Relaxed structures from a DFT study of the aqueous cleavage of the Ge-H bond of GeF3-H by HF2⁻; 3 further explicit waters

They can include metastable forms and fragments. Learned potentials proposed many of the starting structures.

The reactants' complex (5 F, 1 Ge, 8 H and 3 O atoms, charge -1, singlet), relaxed in B3LYP-D4 in a continuum of water:
17
pbc="F F F"
F -0.277 -0.747 -2.441
Ge 1.143 -0.038 -1.689
F 0.854 1.675 -1.939
F 2.376 -0.382 -2.884
H 1.452 -0.454 -0.259
F 0.809 1.256 2.291
F 1.656 -0.778 1.684
O -1.044 1.913 0.476
O -2.201 -0.501 -0.181
O -0.515 -2.347 1.124
H 1.233 0.261 2.007
H -0.559 2.243 -0.297
H -0.345 1.706 1.143
H -1.798 0.375 0.041
H -1.942 -0.656 -1.103
H 0.278 -1.813 1.343
H -1.12 -1.711 0.681

The products' complex (5 F, 1 Ge, 8 H and 3 O atoms, charge -1, singlet), relaxed in B3LYP-D4 in a continuum of water:
17
pbc="F F F"
F -2.011 -0.752 0.449
Ge -0.85 -1.371 -0.796
F 0.475 -1.91 -1.913
F -2.149 -1.716 -2.004
H 3.402 -0.282 -0.419
F -0.669 0.344 -1.445
F -0.966 -3.042 -0.099
O 0.329 1.107 1.988
O 0.596 -0.982 0.516
O -1.124 2.483 0.162
H -0.214 1.709 1.414
H 3.149 -0.5 -1.105
H -0.216 0.93 2.77
H 0.476 -0.157 1.118
H 1.465 -0.898 0.085
H -0.686 3.262 -0.214
H -1.004 1.772 -0.506

An intermediate (5 F, 1 Ge, 8 H and 3 O atoms, charge -1, singlet), relaxed in B3LYP-D4 in a continuum of water:
17
pbc="F F F"
F 1.786 0.558 -2.801
Ge 1.761 0.641 -0.947
F 0.872 -0.989 -0.979
F 3.346 -0.31 -0.826
H 2.412 2.034 -0.869
F 1.559 0.552 0.943
F 0 1.444 -1.045
O -0.621 0.454 2.423
O -1.942 0.533 0.245
O -1.656 -1.806 -0.756
H -1.521 0.478 1.186
H 0.253 0.453 1.955
H -0.67 -0.395 2.889
H -1.203 0.963 -0.313
H -1.967 -0.432 -0.104
H -0.691 -1.638 -0.877
H -1.717 -2.54 -0.124

An intermediate (5 F, 1 Ge, 8 H and 3 O atoms, charge -1, singlet), relaxed in B3LYP-D4 in a continuum of water:
17
pbc="F F F"
F 0.792 -1.428 0.682
Ge 0.401 -0.207 1.934
F 2.109 0.488 1.681
F -0.253 1.286 1.227
H 0.603 -0.453 3.419
F -1.344 -0.882 1.94
F 0.5 1.322 -2.396
O -0.463 -0.778 -1.731
O -2.745 -0.439 -0.34
O 2.8 1.543 -0.792
H 0.07 0.43 -2.111
H -1.355 -0.643 -1.305
H 0.09 -1.124 -1.002
H -3.398 -1.142 -0.476
H -2.341 -0.625 0.537
H 2.542 1.169 0.074
H 1.994 1.484 -1.339

An intermediate (5 F, 1 Ge, 8 H and 3 O atoms, charge -1, singlet), relaxed in B3LYP-D4 in a continuum of water:
17
pbc="F F F"
F 0.797 0.321 -2.301
Ge 1.939 -0.424 -1.146
F 0.549 -1.629 -0.678
F 3.202 0.876 -1.595
H 2.827 -1.579 -1.592
F -2.225 1.203 -0.801
F -1.682 -0.544 2.443
O -2.002 -1.141 -0.27
O 1.803 0.266 0.52
O -0.517 1.301 1.421
H -1.17 0.255 2.04
H -1.052 -1.357 -0.459
H -2.056 -1.144 0.708
H -2.154 0.195 -0.612
H 2.462 0.971 0.627
H -1.058 1.499 0.63
H 0.337 0.932 1.065
